Relaxed structures: Cs2HgPo2

A uniaxial stress strained Cs2HgPo2 along [001]. Positive strain is tensile. Indices refer to the conventional cell of the ordered crystal (C2/m). The atoms and the rest of the lattice relaxed, so that the only stress is the imposed one.

Cs2HgPo2 (C2/m), +0.5% uniaxial strain along [001], relaxed in PBEsol:
{"group": "C2/m", "cell": {"a": 16.884, "b": 5.823, "c": 5.305, "beta": 101.04}, "sites": [["Cs", "4i", 0.1508, 0.5, 0.4607], ["Hg", "2a", 0, 0, 0], ["Po", "4i", 0.1583, 0, 0.965]]}

Cs2HgPo2 (C2/m), +1% uniaxial strain along [001], relaxed in PBEsol:
{"group": "C2/m", "cell": {"a": 16.88, "b": 5.807, "c": 5.331, "beta": 101.18}, "sites": [["Cs", "4i", 0.1507, 0.5, 0.4606], ["Hg", "2a", 0, 0, 0], ["Po", "4i", 0.1584, 0, 0.9652]]}

Cs2HgPo2 (C2/m), +1.5% uniaxial strain along [001], relaxed in PBEsol:
{"group": "C2/m", "cell": {"a": 16.885, "b": 5.794, "c": 5.358, "beta": 101.1}, "sites": [["Cs", "4i", 0.1504, 0.5, 0.4626], ["Hg", "2a", 0, 0, 0], ["Po", "4i", 0.1585, 0, 0.9672]]}

Cs2HgPo2 (C2/m), +1.5% uniaxial strain along [001], other dimensions held, relaxed in PBEsol (doubtful):
{"group": "C2/m", "cell": {"a": 16.883, "b": 5.853, "c": 5.358, "beta": 101.61}, "sites": [["Cs", "4i", 0.1509, 0.5, 0.4591], ["Hg", "2a", 0, 0, 0], ["Po", "4i", 0.1581, 0, 0.9641]]}
